Relaxed structures from a DFT study of S substituting for Si at the coincidence interface of Si-terminated CoSi2(111) with N-terminated wurtzite AlN(000-1)

They can include metastable forms and reference structures, such as a clean host or a free molecule. Learned potentials proposed many of the starting structures, and made any amorphous part.

A periodic cell (Al52Co36N52Si72), relaxed in r2SCAN with the first 53 atoms held:
212
Lattice="11.2757 0 0 -5.6379 9.765 0 -1.1469 0.1713 22.6088" pbc="T T T"
Co 1.336 0.037 0.411
Co 5.09 0.062 0.425
Co 3.143 3.246 0.444
Co -0.554 3.274 0.433
Co -2.417 6.636 0.377
Co 5.113 6.554 0.401
Co 3.284 9.759 0.373
Co 6.971 3.286 0.582
Si -0.534 5.492 1.172
Si 3.195 5.456 1.185
Si 1.358 8.713 1.197
Si 5.07 2.213 1.343
Si 8.859 2.172 1.307
Si 6.989 5.485 1.274
Si 5.119 8.709 1.316
Si -2.42 8.757 1.317
Si 1.305 2.182 1.351
N 0.176 6.709 19.482
N 4.488 2.232 19.63
N 7.559 2.936 19.614
N -0.649 3.712 19.625
N 2.351 4.533 19.625
N 5.415 5.24 19.62
N -2.798 5.924 19.609
N 3.19 7.514 19.621
N -2.012 8.928 19.637
N 0.988 9.7 19.614
N 9.715 0.719 19.677
N 1.488 1.466 19.693
N -5.023 8.213 19.681
Al 6.229 1.706 20.177
Al 4.09 4 20.186
Al 7.144 4.7 20.184
Al -1.04 5.482 20.207
Al 1.856 6.281 20.202
Al -0.272 8.388 20.196
Al 3.259 0.918 20.273
Al -1.973 2.517 20.271
Al 1.117 3.248 20.291
Al 4.889 6.96 20.266
Al -3.301 7.631 20.295
Al 2.716 9.279 20.291
Al 0.179 0.21 20.4
Si 0.177 4.501 22.486
Si -5.459 7.832 22.547
Si 2.111 7.807 22.468
Si -1.71 7.852 22.473
Si -1.66 1.294 22.553
Si 2.057 1.276 22.568
Si 5.848 1.311 22.583
Si 3.943 4.515 22.59
Si -3.594 4.557 22.588
Co 0.189 6.721 22.59
Si -2.402 6.577 2.748
Si 1.36 6.57 2.734
Si 1.364 0.035 2.797
Si 8.875 0.028 2.754
Si 5.108 0.051 2.779
Si -0.523 3.27 2.786
Si 3.231 3.273 2.802
Si 6.986 3.277 2.848
Si 5.114 6.566 2.757
Co -0.497 5.485 3.44
Co 3.22 5.482 3.456
Co 6.987 5.487 3.517
Co 1.352 8.723 3.495
Co 1.366 2.183 3.608
Co 5.108 2.186 3.636
Co 8.875 2.164 3.588
Co -2.387 8.729 3.594
Co 5.104 8.735 3.577
Si -2.386 4.391 4.202
Si 1.364 4.377 4.293
Si 5.102 4.392 4.306
Si 3.219 7.646 4.337
Si -4.279 7.656 4.317
Si -0.509 1.122 4.398
Si 6.994 1.092 4.417
Si -0.506 7.647 4.358
Si 3.243 1.101 4.471
Si -0.468 5.497 5.741
Si 3.233 5.492 5.75
Si 6.99 5.527 5.768
Si 1.347 8.734 5.848
Si 5.13 2.147 5.915
Si 8.89 2.147 5.861
Si 1.41 2.165 5.889
Si -2.325 8.74 5.908
Si 5.11 8.781 5.864
Co -2.397 4.421 6.45
Co 1.414 4.405 6.598
Co 5.114 4.436 6.63
Co 3.201 7.643 6.643
Co -4.278 7.716 6.621
Co -0.444 7.593 6.709
Co -0.479 1.162 6.793
Co 3.276 1.073 6.865
Co 7.034 1.073 6.899
Si 7.036 3.336 7.103
Si -0.518 3.397 7.095
Si 5.112 6.604 7.138
Si -2.397 6.554 7.184
Si 3.25 3.268 7.253
Si 1.398 6.476 7.501
Si 3.345 9.705 7.51
Si -4.233 9.772 7.628
Si -0.551 9.678 7.69
Si 5.213 3.714 8.807
Si -2.378 4.148 8.752
Si 1.542 4.21 8.871
Si 3.311 7.287 8.902
Si -4.398 7.408 8.867
Si -0.464 0.973 9.024
Si -0.492 7.315 8.996
Si 7.143 0.575 9.117
Co 7.162 2.772 9.24
Co 5.146 5.887 9.241
Co -0.45 3.177 9.283
Co 3.377 2.579 9.403
Co -2.5 6.277 9.387
Co 3.574 9.453 9.896
Co 1.64 6.149 10.117
Co -0.41 9.237 10.146
Si 7.03 4.907 10.19
Si 9.048 2.11 10.267
Si -0.649 5.236 10.286
Co -4.8 9.487 10.266
Si 5.504 1.76 10.374
Si 1.272 2.337 10.387
Si 3.577 4.601 10.365
Si 5.071 7.687 10.487
Si -2.829 8.136 10.513
Si 1.664 8.375 10.466
Si 3.131 0.719 10.563
N 2.596 9.118 12.013
N 9.168 2.359 12.082
N 1.069 3.029 12.124
N 3.951 4.14 12.142
N 7.064 4.791 12.05
N -1.054 5.363 12.091
N 6.028 1.818 12.162
N 1.843 6.204 12.229
N 4.927 7.124 12.204
N 0.198 0.164 12.29
N -3.18 7.76 12.261
N -0.29 8.511 12.263
N 3.176 0.945 12.374
Al 9.687 0.591 12.63
Al 7.443 2.994 12.628
Al -0.703 3.571 12.637
Al -2.81 5.949 12.641
Al 5.331 5.318 12.682
Al 0.148 6.742 12.717
Al 0.922 9.805 12.735
Al 4.354 2.344 12.809
Al 2.206 4.468 12.756
Al 3.133 7.434 12.767
Al -4.959 8.258 12.833
Al 1.433 1.365 12.911
Al -1.932 9.001 12.925
N 9.678 0.672 14.574
N 7.511 2.976 14.559
N -0.711 3.66 14.56
N 5.352 5.241 14.6
N -2.865 5.948 14.571
N 0.133 6.718 14.637
N 3.183 7.48 14.65
N 1.021 9.77 14.634
N 4.453 2.264 14.69
N 2.284 4.448 14.652
N -5.014 8.199 14.71
N 1.444 1.446 14.764
N -2.01 8.985 14.772
Al 6.211 1.75 15.226
Al -2.029 2.432 15.175
Al 7.097 4.721 15.191
Al -1.145 5.424 15.175
Al 1.874 6.218 15.207
Al 4.927 6.981 15.25
Al -0.26 8.48 15.237
Al 2.745 9.237 15.234
Al 0.132 0.185 15.269
Al 3.184 0.976 15.317
Al 1.003 3.199 15.271
Al 4.038 4.011 15.254
Al -3.291 7.687 15.274
N 6.225 1.722 17.13
N -2 2.449 17.098
N 4.065 3.993 17.149
N 7.109 4.709 17.104
N -1.135 5.432 17.072
N 1.91 6.229 17.095
N 4.93 6.979 17.146
N -0.268 8.476 17.118
N 2.759 9.241 17.131
N 0.152 0.201 17.172
N 3.194 0.961 17.198
N 1.035 3.215 17.161
N -3.306 7.691 17.163
Al 0.162 6.708 17.626
Al 4.489 2.229 17.734
Al 7.549 2.954 17.706
Al -0.698 3.702 17.721
Al 2.324 4.494 17.727
Al 5.384 5.236 17.723
Al -2.844 5.943 17.714
Al 3.191 7.489 17.719
Al -2.006 8.953 17.734
Al 1.019 9.72 17.717
Al 9.704 0.708 17.766
Al 1.454 1.457 17.781
Al -5.037 8.219 17.771

A periodic cell (Al52Co36N52SSi71), relaxed in r2SCAN with the first 53 atoms held:
212
Lattice="11.2757 0 0 -5.6379 9.765 0 -1.1469 0.1713 22.6088" pbc="T T T"
Co 1.336 0.037 0.411
Co 5.09 0.062 0.425
Co 3.143 3.246 0.444
Co -0.554 3.274 0.433
Co -2.417 6.636 0.377
Co 5.113 6.554 0.401
Co 3.284 9.759 0.373
Co 6.971 3.286 0.582
Si -0.534 5.492 1.172
Si 3.195 5.456 1.185
Si 1.358 8.713 1.197
Si 5.07 2.213 1.343
Si 8.859 2.172 1.307
Si 6.989 5.485 1.274
Si 5.119 8.709 1.316
Si -2.42 8.757 1.317
Si 1.305 2.182 1.351
N 0.176 6.709 19.482
N 4.488 2.232 19.63
N 7.559 2.936 19.614
N -0.649 3.712 19.625
N 2.351 4.533 19.625
N 5.415 5.24 19.62
N -2.798 5.924 19.609
N 3.19 7.514 19.621
N -2.012 8.928 19.637
N 0.988 9.7 19.614
N 9.715 0.719 19.677
N 1.488 1.466 19.693
N -5.023 8.213 19.681
Al 6.229 1.706 20.177
Al 4.09 4 20.186
Al 7.144 4.7 20.184
Al -1.04 5.482 20.207
Al 1.856 6.281 20.202
Al -0.272 8.388 20.196
Al 3.259 0.918 20.273
Al -1.973 2.517 20.271
Al 1.117 3.248 20.291
Al 4.889 6.96 20.266
Al -3.301 7.631 20.295
Al 2.716 9.279 20.291
Al 0.179 0.21 20.4
Si 0.177 4.501 22.486
Si -5.459 7.832 22.547
Si 2.111 7.807 22.468
Si -1.71 7.852 22.473
Si -1.66 1.294 22.553
Si 2.057 1.276 22.568
Si 5.848 1.311 22.583
Si 3.943 4.515 22.59
Si -3.594 4.557 22.588
Co 0.189 6.721 22.59
Si -2.414 6.576 2.742
Si 1.358 6.568 2.721
Si 1.34 0.041 2.791
Si 5.107 0.049 2.778
Si 8.878 0.03 2.751
Si -0.525 3.268 2.774
Si 3.218 3.282 2.798
Si 6.978 3.275 2.846
Si 5.104 6.569 2.756
Co -0.501 5.478 3.424
Co 3.21 5.496 3.473
Co 6.977 5.486 3.513
Co 1.365 8.717 3.499
Co 1.353 2.19 3.614
Co 5.09 2.184 3.631
Co 8.88 2.168 3.573
Co -2.412 8.74 3.565
Co 5.088 8.733 3.607
Si -2.391 4.388 4.179
Si 1.354 4.381 4.297
Si 5.086 4.395 4.287
Si -0.528 7.643 4.265
Si -4.291 7.656 4.312
Si -0.518 1.126 4.408
Si 6.998 1.102 4.378
Si 3.219 7.646 4.384
Si 3.214 1.11 4.452
Si -0.489 5.491 5.713
Si 8.9 2.167 5.835
Si 3.208 5.498 5.771
Si 6.969 5.514 5.753
Si 1.374 8.719 5.832
Si -2.409 8.751 5.843
Si 1.387 2.176 5.891
Si 5.097 2.164 5.889
Si 5.087 8.794 5.906
Co -2.413 4.418 6.427
Co -0.509 7.628 6.548
Co 1.399 4.419 6.616
Co 5.075 4.423 6.612
Co -4.294 7.71 6.633
Co 7.06 1.104 6.803
Co -0.491 1.187 6.827
Co 3.183 7.629 6.777
Co 3.206 1.064 6.902
Si 7.025 3.338 7.078
Si -0.539 3.422 7.111
Si -2.418 6.542 7.107
Si 5.139 6.57 7.106
Si 3.213 3.272 7.279
Si -0.493 9.755 7.284
Si 1.254 6.519 7.424
Si 3.302 9.779 7.496
Si -4.304 9.754 7.645
Si 5.24 3.708 8.743
Si -2.411 4.135 8.742
Si -0.747 7.354 8.802
Si 1.466 4.303 8.905
Si -4.568 7.382 8.873
Si 7.005 0.502 9.047
S 3.137 7.275 9.044
Si -0.59 0.916 9.066
Co 7.157 2.737 9.22
Co -0.486 3.154 9.293
Co 4.945 5.872 9.264
Co -2.648 6.271 9.32
Co 3.451 2.442 9.395
Co -1.075 9.613 9.439
Co 1.192 6.423 9.902
Co 3.381 9.425 9.955
Si 6.955 4.901 10.156
Si 5.482 1.783 10.332
Si 9.002 2.09 10.312
Si -0.79 5.298 10.274
Co -4.936 9.45 10.33
Si 1.228 2.409 10.412
Si 3.651 4.369 10.398
Si 4.97 7.676 10.532
Si -2.964 8.121 10.463
Si 0.398 8.449 10.527
Si 2.857 0.705 10.595
N 7.03 4.782 12.027
N 6.031 1.749 12.116
N 9.176 2.386 12.107
N 1.074 3.051 12.147
N -1.078 5.37 12.103
N 3.963 4.074 12.169
N 1.893 6.203 12.171
N 4.926 7.106 12.225
N -3.153 7.752 12.244
N -0.139 8.472 12.245
N 2.754 9.239 12.178
N 0.21 0.175 12.322
N 3.162 0.913 12.369
Al 7.433 2.983 12.613
Al -0.708 3.589 12.645
Al -2.828 5.936 12.636
Al 9.724 0.626 12.72
Al 5.314 5.308 12.695
Al 0.216 6.662 12.732
Al 3.114 7.504 12.74
Al 4.371 2.282 12.809
Al 2.225 4.487 12.766
Al -4.953 8.26 12.832
Al 1.094 9.807 12.782
Al 1.438 1.375 12.938
Al -1.878 8.979 12.872
N 7.509 2.969 14.552
N -0.699 3.668 14.569
N 5.354 5.232 14.604
N -2.865 5.94 14.566
N 0.15 6.705 14.639
N 9.718 0.703 14.651
N 4.47 2.246 14.685
N 2.298 4.448 14.656
N 3.194 7.477 14.656
N -4.999 8.199 14.712
N -1.968 8.967 14.726
N 1.035 9.765 14.664
N 1.466 1.448 14.782
Al 6.222 1.743 15.241
Al -2.019 2.447 15.196
Al 7.097 4.716 15.191
Al -1.14 5.424 15.178
Al 1.899 6.219 15.214
Al 4.932 6.981 15.245
Al -0.235 8.468 15.249
Al 2.777 9.237 15.238
Al 0.155 0.188 15.295
Al 3.206 0.956 15.309
Al 1.014 3.203 15.279
Al 4.047 3.997 15.252
Al -3.274 7.684 15.26
N 6.232 1.722 17.138
N -1.998 2.459 17.113
N 4.071 3.986 17.148
N 7.113 4.709 17.104
N -1.131 5.434 17.073
N 1.917 6.226 17.101
N 4.939 6.978 17.146
N -0.26 8.472 17.123
N 2.769 9.24 17.14
N 0.167 0.199 17.19
N 3.207 0.951 17.191
N 1.042 3.214 17.166
N -3.293 7.692 17.152
Al 0.17 6.704 17.629
Al 4.495 2.224 17.736
Al 7.553 2.956 17.714
Al -0.692 3.705 17.726
Al 2.331 4.492 17.729
Al 5.387 5.234 17.721
Al -2.84 5.944 17.712
Al 3.199 7.489 17.719
Al -1.998 8.948 17.739
Al 1.029 9.718 17.718
Al 9.712 0.71 17.766
Al 1.466 1.455 17.782
Al -5.027 8.215 17.771

A periodic cell (Al52Co36N52SSi71), relaxed in r2SCAN with the first 53 atoms held:
212
Lattice="11.2757 0 0 -5.6379 9.765 0 -1.1469 0.1713 22.6088" pbc="T T T"
Co 1.336 0.037 0.411
Co 5.09 0.062 0.425
Co 3.143 3.246 0.444
Co -0.554 3.274 0.433
Co -2.417 6.636 0.377
Co 5.113 6.554 0.401
Co 3.284 9.759 0.373
Co 6.971 3.286 0.582
Si -0.534 5.492 1.172
Si 3.195 5.456 1.185
Si 1.358 8.713 1.197
Si 5.07 2.213 1.343
Si 8.859 2.172 1.307
Si 6.989 5.485 1.274
Si 5.119 8.709 1.316
Si -2.42 8.757 1.317
Si 1.305 2.182 1.351
N 0.176 6.709 19.482
N 4.488 2.232 19.63
N 7.559 2.936 19.614
N -0.649 3.712 19.625
N 2.351 4.533 19.625
N 5.415 5.24 19.62
N -2.798 5.924 19.609
N 3.19 7.514 19.621
N -2.012 8.928 19.637
N 0.988 9.7 19.614
N 9.715 0.719 19.677
N 1.488 1.466 19.693
N -5.023 8.213 19.681
Al 6.229 1.706 20.177
Al 4.09 4 20.186
Al 7.144 4.7 20.184
Al -1.04 5.482 20.207
Al 1.856 6.281 20.202
Al -0.272 8.388 20.196
Al 3.259 0.918 20.273
Al -1.973 2.517 20.271
Al 1.117 3.248 20.291
Al 4.889 6.96 20.266
Al -3.301 7.631 20.295
Al 2.716 9.279 20.291
Al 0.179 0.21 20.4
Si 0.177 4.501 22.486
Si -5.459 7.832 22.547
Si 2.111 7.807 22.468
Si -1.71 7.852 22.473
Si -1.66 1.294 22.553
Si 2.057 1.276 22.568
Si 5.848 1.311 22.583
Si 3.943 4.515 22.59
Si -3.594 4.557 22.588
Co 0.189 6.721 22.59
Si 1.343 6.547 2.713
Si 5.086 6.535 2.749
Si -2.424 6.563 2.746
Si 5.08 0.024 2.784
Si 3.193 3.248 2.798
Si -0.535 3.25 2.775
Si 6.962 3.264 2.844
Si -4.304 9.782 2.797
Si 3.241 9.768 2.755
Co -0.509 5.461 3.425
Co 8.867 2.151 3.543
Co 3.179 5.451 3.462
Co 6.965 5.481 3.524
Co 1.346 8.693 3.473
Co 1.326 2.163 3.629
Co 5.068 2.163 3.604
Co -2.437 8.706 3.605
Co 5.101 8.68 3.58
Si -2.406 4.368 4.158
Si 6.974 1.077 4.338
Si 1.331 4.345 4.326
Si 5.069 4.375 4.259
Si -0.532 7.612 4.292
Si 3.214 7.601 4.341
Si -0.553 1.058 4.407
Si -4.318 7.625 4.4
Si 3.195 1.087 4.458
Si -0.514 5.428 5.713
Si 8.851 2.108 5.797
Si 3.169 5.43 5.772
Si 6.922 5.478 5.786
Si 1.363 8.68 5.791
Si 1.314 2.102 5.923
Si 5.075 2.141 5.866
Si 5.086 8.65 5.888
Si -2.463 8.692 5.896
Co -2.425 4.339 6.387
Co 5.06 4.376 6.545
Co -0.494 7.557 6.599
Co 7.006 1.079 6.712
Co 1.303 4.347 6.688
Co 3.192 7.557 6.658
Co -0.621 1.001 6.76
Co 3.19 1.05 6.847
Co -4.347 7.596 6.844
Si -0.61 3.232 7.139
Si 6.978 3.306 7.089
Si -2.407 6.446 7.1
Si 3.227 3.253 7.259
Si -0.534 9.738 7.259
Si 1.302 6.477 7.394
Si 5.01 6.421 7.463
Si 3.167 9.669 7.517
Si -4.329 9.817 7.672
Si -2.43 4.348 8.684
Si 5.211 4.143 8.815
Si 3.059 7.43 8.847
Si -0.939 7.638 8.797
Si 1.722 4.374 8.938
Si 6.872 0.695 8.954
Si -0.536 1.389 8.971
Si -4.661 7.617 9.032
Co 7.141 2.998 9.278
Co -0.354 3.673 9.295
Co -2.747 6.472 9.312
Co 3.476 2.755 9.45
Co -1.029 9.78 9.44
S 4.793 8.604 9.927
Co 4.917 6.377 10.026
Co 0.892 0.164 10.213
Co 1.863 6.212 10.222
Co 2.59 9.201 10.171
Si 9.089 2.409 10.255
Si 6.994 5.061 10.3
Si -0.88 5.581 10.323
Si 5.509 1.965 10.369
Si 1.218 2.547 10.418
Si -2.944 8.377 10.443
Si 0.503 8.487 10.495
Si 2.994 0.952 10.617
Si 3.633 4.616 10.572
N 6.078 1.827 12.141
N 9.236 2.477 12.069
N 7.106 4.83 12.114
N -1.067 5.521 12.131
N 1.081 3.127 12.176
N 4.984 6.983 12.217
N -3.152 7.869 12.192
N -0.126 8.516 12.214
N 2.778 9.287 12.207
N 0.242 0.241 12.259
N 3.994 4.113 12.279
N 1.909 6.232 12.27
N 3.211 1.021 12.397
Al 7.493 3.031 12.643
Al -0.678 3.702 12.643
Al 9.765 0.697 12.688
Al -2.818 6.063 12.675
Al 3.239 7.509 12.691
Al -5.014 8.26 12.712
Al 2.249 4.512 12.849
Al 5.368 5.317 12.801
Al 0.243 6.757 12.799
Al 1.106 9.842 12.773
Al 1.452 1.426 12.928
Al 4.426 2.349 12.871
Al -1.863 9.053 12.858
N 9.738 0.748 14.624
N 7.548 3 14.573
N -0.684 3.729 14.57
N -2.846 6.002 14.587
N 3.227 7.513 14.647
N 4.501 2.277 14.733
N 2.317 4.479 14.719
N 5.393 5.235 14.693
N 0.174 6.757 14.68
N -4.996 8.241 14.654
N -1.952 9.011 14.716
N 1.047 9.8 14.664
N 1.48 1.486 14.78
Al -1.988 2.483 15.198
Al 7.135 4.747 15.221
Al -1.124 5.476 15.196
Al 1.934 6.267 15.227
Al 4.96 7.013 15.23
Al -3.28 7.743 15.244
Al 2.799 9.267 15.214
Al 0.172 0.213 15.268
Al 3.218 0.992 15.312
Al 6.254 1.772 15.257
Al 1.023 3.234 15.293
Al 4.07 4.023 15.297
Al -0.226 8.518 15.262
N -1.98 2.477 17.115
N 7.137 4.726 17.127
N -1.119 5.457 17.085
N 1.932 6.253 17.114
N 4.955 7.001 17.146
N -3.289 7.72 17.145
N -0.255 8.498 17.134
N 2.781 9.262 17.13
N 0.175 0.216 17.177
N 3.212 0.969 17.196
N 6.249 1.74 17.153
N 1.046 3.232 17.178
N 4.08 4.001 17.182
Al 0.182 6.727 17.628
Al 4.505 2.237 17.739
Al 7.569 2.972 17.718
Al -0.684 3.724 17.729
Al 2.338 4.511 17.731
Al 5.401 5.254 17.718
Al -2.83 5.97 17.713
Al 3.216 7.511 17.714
Al -1.994 8.968 17.738
Al 1.044 9.735 17.718
Al 9.723 0.725 17.759
Al 1.47 1.469 17.778
Al -5.021 8.235 17.768

A periodic cell (Al52Co36N52SSi71), relaxed in r2SCAN with the first 53 atoms held:
212
Lattice="11.2757 0 0 -5.6379 9.765 0 -1.1469 0.1713 22.6088" pbc="T T T"
Co 1.336 0.037 0.411
Co 5.09 0.062 0.425
Co 3.143 3.246 0.444
Co -0.554 3.274 0.433
Co -2.417 6.636 0.377
Co 5.113 6.554 0.401
Co 3.284 9.759 0.373
Co 6.971 3.286 0.582
Si -0.534 5.492 1.172
Si 3.195 5.456 1.185
Si 1.358 8.713 1.197
Si 5.07 2.213 1.343
Si 8.859 2.172 1.307
Si 6.989 5.485 1.274
Si 5.119 8.709 1.316
Si -2.42 8.757 1.317
Si 1.305 2.182 1.351
N 0.176 6.709 19.482
N 4.488 2.232 19.63
N 7.559 2.936 19.614
N -0.649 3.712 19.625
N 2.351 4.533 19.625
N 5.415 5.24 19.62
N -2.798 5.924 19.609
N 3.19 7.514 19.621
N -2.012 8.928 19.637
N 0.988 9.7 19.614
N 9.715 0.719 19.677
N 1.488 1.466 19.693
N -5.023 8.213 19.681
Al 6.229 1.706 20.177
Al 4.09 4 20.186
Al 7.144 4.7 20.184
Al -1.04 5.482 20.207
Al 1.856 6.281 20.202
Al -0.272 8.388 20.196
Al 3.259 0.918 20.273
Al -1.973 2.517 20.271
Al 1.117 3.248 20.291
Al 4.889 6.96 20.266
Al -3.301 7.631 20.295
Al 2.716 9.279 20.291
Al 0.179 0.21 20.4
Si 0.177 4.501 22.486
Si -5.459 7.832 22.547
Si 2.111 7.807 22.468
Si -1.71 7.852 22.473
Si -1.66 1.294 22.553
Si 2.057 1.276 22.568
Si 5.848 1.311 22.583
Si 3.943 4.515 22.59
Si -3.594 4.557 22.588
Co 0.189 6.721 22.59
Si 8.87 0.031 2.75
Si 1.344 6.558 2.718
Si 1.332 0.04 2.786
Si 5.083 0.048 2.774
Si -0.537 3.262 2.78
Si 3.199 3.26 2.801
Si -2.431 6.571 2.752
Si 5.093 6.559 2.757
Si 6.966 3.267 2.852
Co -0.516 5.47 3.433
Co 3.193 5.467 3.448
Co 6.96 5.472 3.522
Co 1.339 8.719 3.463
Co 1.327 2.175 3.645
Co 5.071 2.172 3.645
Co 8.871 2.166 3.586
Co -2.434 8.742 3.576
Co 5.091 8.736 3.581
Si -2.41 4.383 4.211
Si 1.338 4.372 4.303
Si 5.067 4.383 4.305
Si -4.315 7.645 4.321
Si -0.541 7.644 4.25
Si 3.204 7.631 4.298
Si -0.541 1.107 4.446
Si 6.982 1.098 4.378
Si 3.188 1.11 4.474
Si -0.509 5.493 5.724
Si 3.186 5.469 5.742
Si 8.88 2.156 5.85
Si 6.927 5.497 5.77
Si 1.35 8.727 5.778
Si 1.337 2.137 5.95
Si 5.06 2.154 5.916
Si -2.463 8.763 5.864
Si 5.065 8.779 5.886
Co -2.426 4.432 6.476
Co -0.533 7.656 6.524
Co 1.363 4.404 6.63
Co 5.042 4.387 6.644
Co 3.18 7.616 6.583
Co -4.343 7.679 6.637
Co 7.051 1.084 6.805
Co -0.568 1.123 6.938
Co 3.154 1.055 6.965
Si 7.008 3.325 7.086
Si -0.562 3.373 7.144
Si -2.429 6.581 7.078
Si 5.046 6.562 7.15
Si 1.273 6.605 7.349
Si -0.535 9.753 7.316
Si 3.17 3.259 7.379
Si 3.225 9.61 7.592
Si -4.361 9.692 7.728
Si 5.245 3.656 8.768
Si -2.361 4.066 8.757
Si 1.196 4.616 8.835
Si 3.156 7.201 8.846
Si -0.799 7.463 8.802
Si -4.582 7.327 8.897
Si 6.946 0.511 8.995
Si -0.702 0.727 9.219
Co 7.202 2.714 9.225
Co 4.971 5.799 9.249
Co -0.418 3.077 9.334
Co -2.636 6.185 9.262
Co 3.589 2.255 9.473
Co -1.151 9.672 9.497
Co 1.135 6.631 9.767
Co 2.817 9.049 10.13
Si 6.978 4.863 10.168
Co -4.785 9.269 10.197
Si 9.032 2.128 10.334
Si -0.799 5.344 10.259
Si 5.603 1.79 10.402
Si 1.518 2.926 10.415
Si 3.633 4.322 10.393
Si -2.893 7.974 10.445
S 2.716 0.64 10.468
Si 4.865 7.671 10.489
Si 0.431 8.563 10.543
N 7.075 4.773 12.038
N 9.212 2.393 12.117
N -1.038 5.392 12.087
N 0.225 0.184 12.232
N 6.082 1.744 12.163
N 1.155 3.138 12.182
N 4.012 4.073 12.182
N 4.952 7.107 12.212
N -3.104 7.739 12.224
N 2.769 9.251 12.236
N 3.143 0.899 12.289
N 1.932 6.225 12.252
N -0.124 8.51 12.264
Al 7.471 2.987 12.649
Al -0.661 3.618 12.637
Al 9.761 0.629 12.723
Al 5.35 5.316 12.686
Al -2.793 5.929 12.651
Al 0.252 6.694 12.734
Al 4.385 2.286 12.776
Al 2.301 4.539 12.823
Al 3.154 7.51 12.758
Al -4.935 8.269 12.776
Al 1.117 9.806 12.832
Al 1.429 1.395 12.876
Al -1.861 8.983 12.855
N 9.745 0.712 14.648
N 7.532 2.974 14.572
N -0.676 3.68 14.561
N 5.382 5.238 14.604
N -2.842 5.945 14.569
N 0.161 6.722 14.648
N 1.479 1.458 14.735
N 4.476 2.239 14.661
N 2.332 4.462 14.697
N 3.227 7.495 14.678
N -4.975 8.212 14.675
N -1.959 8.986 14.709
N 1.055 9.771 14.7
Al 6.232 1.748 15.246
Al -1.992 2.455 15.199
Al 7.117 4.724 15.198
Al -1.117 5.435 15.183
Al 1.92 6.24 15.214
Al 4.961 6.991 15.239
Al -3.26 7.696 15.247
Al 0.181 0.193 15.279
Al 3.21 0.966 15.3
Al 1.038 3.21 15.271
Al 4.076 4 15.254
Al -0.228 8.479 15.254
Al 2.803 9.246 15.251
N 6.237 1.73 17.142
N -1.985 2.463 17.114
N 4.088 3.987 17.149
N 7.126 4.714 17.108
N -1.119 5.437 17.075
N 1.927 6.236 17.106
N 4.957 6.983 17.144
N -3.283 7.698 17.143
N -0.258 8.478 17.127
N 2.782 9.249 17.149
N 0.182 0.203 17.179
N 3.211 0.957 17.183
N 1.052 3.214 17.161
Al 0.18 6.71 17.629
Al 4.501 2.227 17.738
Al 7.563 2.96 17.714
Al -0.681 3.708 17.726
Al 2.341 4.497 17.722
Al 5.399 5.239 17.722
Al -2.829 5.949 17.711
Al 3.212 7.494 17.717
Al -1.993 8.954 17.738
Al 1.037 9.723 17.717
Al 9.725 0.715 17.766
Al 1.473 1.459 17.783
Al -5.016 8.22 17.77
